Relaxed structures: R-3m RbNdO2(10-14) on P63/mmc InSe(0001)

2 cells of RbNdO2(10-14) on 4 of InSe(0001), with [1-210] along [1-100]; the film is strained by +3.9% and −4.1% in the plane and +0.0% along its normal. The learned potential PET-MAD placed the film on the substrate, for up to three pairs of terminations. DFT then relaxed up to 6 Å on each side of the interface, with the rest of the substrate held and the rest of the film rigid, and the same atoms of each slab alone.

The interface (24 In, 14 Nd, 28 O, 14 Rb and 24 Se atoms), relaxed in r2SCAN+rVV10:
104
Lattice="0 6.9726 0 -8.0513 0 0 0 0 56" pbc="T T F"
Se -8.045 2.33 7.02
Se -4.019 2.33 7.02
Se -6.032 5.816 7.02
Se -2.006 5.816 7.02
In -6.033 1.17 8.289
In -2.007 1.17 8.289
In -8.045 4.656 8.289
In -4.02 4.656 8.289
In -6.038 1.162 11.087
In -2.013 1.162 11.087
In -4.026 4.648 11.087
In 0 4.648 11.087
Se -4.026 2.324 12.355
Se 0 2.324 12.355
Se -6.038 5.81 12.355
Se -2.013 5.81 12.355
Se -6.038 1.162 15.484
Se -2.013 1.162 15.484
Se -4.026 4.648 15.484
Se 0 4.648 15.484
In -4.026 2.324 16.752
In 0 2.324 16.752
In -6.038 5.81 16.752
In -2.013 5.81 16.752
In -4.026 2.324 19.542
In 0 2.324 19.542
In -6.038 5.81 19.542
In -2.013 5.81 19.542
Se -6.038 1.162 20.81
Se -2.013 1.162 20.81
Se -4.026 4.648 20.81
Se 0 4.648 20.81
Se -4.026 2.324 23.939
Se 0 2.324 23.939
Se -6.038 5.81 23.939
Se -2.013 5.81 23.939
In -6.035 1.163 25.204
In -2.017 1.164 25.215
In -4.024 4.651 25.211
In 0.001 4.653 25.203
In -6.011 1.135 27.99
In -2.03 1.113 28.011
In -4.014 4.629 28.01
In -0.009 4.672 27.994
Se -8.044 2.307 29.194
Se -4.025 2.308 29.286
Se -6.027 5.8 29.296
Se -2.019 5.791 29.325
Rb -0.045 6.34 32.398
O -2.511 1.056 32.585
Rb -0.072 2.852 32.565
O -2.517 4.544 32.574
Nd -4.038 2.8 32.738
Nd -4.042 6.291 32.732
O -5.712 1.06 32.877
O -5.708 4.544 32.882
O -4.263 2.804 35.034
O -4.261 6.292 35.02
Nd -5.928 1.063 35.241
Nd -5.926 4.552 35.242
Rb -1.85 1.061 35.291
Rb -1.849 4.563 35.288
O -7.534 2.806 35.493
O -7.536 6.292 35.49
O -6.013 1.025 37.664
O -6.013 4.511 37.664
Nd -7.684 2.832 37.905
Rb -3.661 2.837 37.908
Nd -7.684 6.319 37.905
Rb -3.661 6.324 37.908
O -1.308 1.157 38.148
O -1.308 4.643 38.148
O -7.782 2.768 40.309
O -7.782 6.254 40.309
Rb -5.43 1.094 40.553
Nd -1.401 1.089 40.551
Rb -5.43 4.58 40.553
Nd -1.401 4.575 40.551
O -3.077 2.9 40.794
O -3.077 6.386 40.794
O -1.5 1.025 42.955
O -1.5 4.511 42.955
Rb -7.199 2.837 43.199
Nd -3.17 2.832 43.196
Rb -7.199 6.324 43.199
Nd -3.17 6.319 43.196
O -4.846 1.157 43.439
O -4.846 4.643 43.439
O -3.347 2.856 45.669
O -3.347 6.342 45.669
Nd -4.985 1.114 45.941
Rb -1.018 1.116 45.879
Nd -4.985 4.601 45.941
Rb -1.018 4.603 45.879
O -6.676 2.862 46.151
O -6.676 6.349 46.151
O -5.237 1.115 48.33
O -5.237 4.602 48.33
Nd -6.954 2.861 48.515
Nd -6.954 6.348 48.515
O -0.443 1.116 48.617
O -0.443 4.602 48.617
Rb -2.837 2.861 48.816
Rb -2.837 6.347 48.816

The strained slab of R-3m RbNdO2(10-14) alone (14 Nd, 28 O and 14 Rb atoms), relaxed in r2SCAN+rVV10:
56
Lattice="0 6.9726 0 -8.0513 0 0 0 0 30.24" pbc="T T F"
Rb -0.072 2.81 6.983
Rb -0.07 6.296 6.981
O -2.518 1.066 7.162
O -2.518 4.552 7.16
Nd -4.039 2.809 7.332
Nd -4.038 6.295 7.332
O -5.722 1.065 7.436
O -5.721 4.552 7.436
O -4.289 2.809 9.605
O -4.289 6.295 9.605
Nd -5.962 1.067 9.804
Nd -5.961 4.553 9.804
Rb -1.863 1.068 9.859
Rb -1.859 4.554 9.856
O -7.565 2.809 10.049
O -7.565 6.295 10.049
O -6.053 1.027 12.232
O -6.053 4.513 12.232
Nd -7.724 2.835 12.474
Rb -3.701 2.84 12.476
Nd -7.724 6.321 12.474
Rb -3.701 6.326 12.476
O -1.348 1.159 12.717
O -1.348 4.646 12.717
O -7.822 2.77 14.877
O -7.822 6.257 14.877
Rb -5.47 1.097 15.122
Nd -1.441 1.091 15.119
Rb -5.47 4.583 15.122
Nd -1.441 4.578 15.119
O -3.117 2.902 15.362
O -3.117 6.389 15.362
O -1.54 1.027 17.523
O -1.54 4.513 17.523
Rb -7.239 2.84 17.767
Nd -3.21 2.835 17.764
Rb -7.239 6.326 17.767
Nd -3.21 6.321 17.764
O -4.886 1.159 18.007
O -4.886 4.646 18.007
O -3.387 2.859 20.237
O -3.387 6.345 20.237
Rb -1.058 1.119 20.447
Rb -1.058 4.605 20.447
Nd -5.025 1.117 20.509
Nd -5.025 4.603 20.509
O -6.716 2.865 20.719
O -6.716 6.351 20.719
O -5.277 1.118 22.898
O -5.277 4.604 22.898
Nd -6.994 2.864 23.083
Nd -6.994 6.35 23.083
O -0.483 1.119 23.185
O -0.483 4.605 23.185
Rb -2.877 2.863 23.384
Rb -2.877 6.35 23.384
